Relaxed structures: Fm-3m Rh(111) on Pm-3m Cu3Au(111)

4 cells of Rh(111) on 1 of Cu3Au(111), with [1-10] along [10-1]; the film is strained by −1.8% and −1.8% in the plane and +1.1% along its normal. The learned potential PET-MAD placed the film on the substrate, for up to three pairs of terminations. DFT then relaxed up to 6 Å on each side of the interface, with the rest of the substrate held and the rest of the film rigid, and the same atoms of each slab alone.

The interface (Au6Cu18Rh24), relaxed in r2SCAN+rVV10:
48
Lattice="5.2693 0 0 -2.6347 4.5633 0 0 0 38.4" pbc="T T F"
Au 2.637 1.525 7.25
Cu 0.002 1.471 7.364
Cu -1.36 3.833 7.365
Cu 1.362 3.831 7.366
Cu 1.331 0.769 9.449
Cu 2.636 3.032 9.448
Cu 3.94 0.771 9.45
Au 0.002 3.044 9.466
Au 0.001 0.002 11.584
Cu 2.635 0.004 11.586
Cu 1.32 2.282 11.587
Cu 3.948 2.281 11.585
Cu -0.006 1.529 13.724
Au 2.63 1.525 13.719
Cu -1.322 3.807 13.727
Cu 1.306 3.804 13.724
Cu 1.318 0.771 15.857
Cu 3.931 0.771 15.859
Au -0.011 3.046 15.89
Cu 2.624 3.037 15.857
Au 5.262 0.004 17.933
Cu 2.627 0.03 18.032
Cu 1.333 2.272 18.031
Cu 3.92 2.272 18.032
Rh -0.005 1.531 20.218
Rh 2.629 1.523 20.184
Rh -1.312 3.798 20.218
Rh 1.305 3.8 20.218
Rh 1.314 0.762 22.399
Rh 3.946 0.762 22.401
Rh -0.005 3.044 22.399
Rh 2.631 3.042 22.399
Rh 2.628 0.003 24.601
Rh 5.264 0.002 24.605
Rh 1.311 2.284 24.597
Rh 3.945 2.284 24.601
Rh -0.008 1.525 26.816
Rh 2.626 1.525 26.816
Rh -1.326 3.807 26.816
Rh 1.309 3.807 26.816
Rh 1.304 0.758 29
Rh 3.939 0.758 29
Rh -0.013 3.04 29
Rh 2.622 3.04 29
Rh 1.305 2.281 31.169
Rh 3.94 2.281 31.169
Rh -0.012 4.563 31.169
Rh 2.623 4.563 31.169

The strained slab of Fm-3m Rh(111) alone (Rh24), relaxed in r2SCAN+rVV10:
24
Lattice="5.2693 0 0 -2.6347 4.5633 0 0 0 24" pbc="T T F"
Rh -0.001 1.521 6.538
Rh 2.634 1.522 6.538
Rh -1.318 3.803 6.539
Rh 1.316 3.803 6.539
Rh 1.312 0.76 8.706
Rh 3.947 0.76 8.705
Rh -0.005 3.041 8.707
Rh 2.63 3.042 8.707
Rh 2.628 0.002 10.891
Rh 5.263 0.002 10.891
Rh 1.312 2.283 10.891
Rh 3.946 2.283 10.892
Rh -0.006 1.523 13.11
Rh 2.629 1.523 13.11
Rh -1.323 3.805 13.11
Rh 1.312 3.805 13.11
Rh 1.307 0.756 15.293
Rh 3.942 0.756 15.293
Rh -0.01 3.037 15.293
Rh 2.624 3.037 15.293
Rh 1.308 2.279 17.462
Rh 3.943 2.279 17.462
Rh -0.009 4.56 17.462
Rh 2.625 4.56 17.462
